Relaxed crystal structures

Pt3Al (P4/mbm), relaxed in r2SCAN:
{"group": "P4/mbm", "cell": {"a": 5.473, "c": 7.877}, "sites": [["Al", "4f", 0, 0.5, 0.2369], ["Pt", "4e", 0, 0, 0.2539], ["Pt", "4g", 0.235, 0.735, 0], ["Pt", "4h", 0.3103, 0.8103, 0.5]]}

ZrPt3 (P63/mmc), relaxed in r2SCAN:
{"group": "P6_3/mmc", "cell": {"a": 5.69, "c": 4.649}, "sites": [["Zr", "2c", "1/3", "2/3", 0.25], ["Pt", "6h", 0.836, 0.672, 0.25]]}

TiPt3 (P63/mmc), relaxed in r2SCAN:
{"group": "P6_3/mmc", "cell": {"a": 5.568, "c": 4.489}, "sites": [["Ti", "2c", "1/3", "2/3", 0.25], ["Pt", "6h", 0.8327, 0.6654, 0.25]]}

ZrPt3 (P63/mmc), relaxed in r2SCAN:
{"group": "P6_3/mmc", "cell": {"a": 5.686, "c": 13.95}, "sites": [["Zr", "2b", 0, 0, 0.25], ["Zr", "4f", "1/3", "2/3", 0.0876], ["Pt", "6h", 0.5039, 0.0078, 0.25], ["Pt", "12k", 0.8339, 0.6678, 0.0824]]}

ThPt3 (P63/mmc), relaxed in PBEsol:
{"group": "P6_3/mmc", "cell": {"a": 5.848, "c": 4.951}, "sites": [["Th", "2c", "1/3", "2/3", 0.25], ["Pt", "6h", 0.8398, 0.6796, 0.25]]}

ThPt3 (P63/mmc), relaxed in r2SCAN:
{"group": "P6_3/mmc", "cell": {"a": 5.885, "c": 5.026}, "sites": [["Th", "2c", "1/3", "2/3", 0.25], ["Pt", "6h", 0.8397, 0.6794, 0.25]]}

ThPt3 (P63/mmc), relaxed in r2SCAN:
{"group": "P6_3/mmc", "cell": {"a": 5.934, "c": 14.773}, "sites": [["Th", "2b", 0, 0, 0.25], ["Th", "4f", "1/3", "2/3", 0.0866], ["Pt", "6h", 0.5093, 0.0186, 0.25], ["Pt", "12k", 0.8339, 0.6678, 0.0814]]}

CePt3 (Pm-3m), relaxed in PBEsol:
{"group": "Pm-3m", "cell": {"a": 4.11}, "sites": [["Ce", "1a", 0, 0, 0], ["Pt", "3c", 0, 0.5, 0.5]]}

UPt3 (P63/mmc), relaxed in r2SCAN:
{"group": "P6_3/mmc", "cell": {"a": 5.767, "c": 4.952}, "sites": [["U", "2c", "1/3", "2/3", 0.25], ["Pt", "6h", 0.8367, 0.6734, 0.25]]}

ThPt3 (P63/mmc), relaxed in r2SCAN:
{"group": "P6_3/mmc", "cell": {"a": 5.929, "c": 9.876}, "sites": [["Th", "2a", 0, 0, 0], ["Th", "2c", "1/3", "2/3", 0.25], ["Pt", "6g", 0.5, 0, 0], ["Pt", "6h", 0.8245, 0.649, 0.25]]}

ThPt3 (Cmcm), relaxed in r2SCAN:
{"group": "Cmcm", "cell": {"a": 4.124, "b": 10.326, "c": 7.427}, "sites": [["Th", "4c", 0, 0.0559, 0.25], ["Pt", "4c", 0, 0.7583, 0.25], ["Pt", "8f", 0, 0.3745, 0.0655]]}
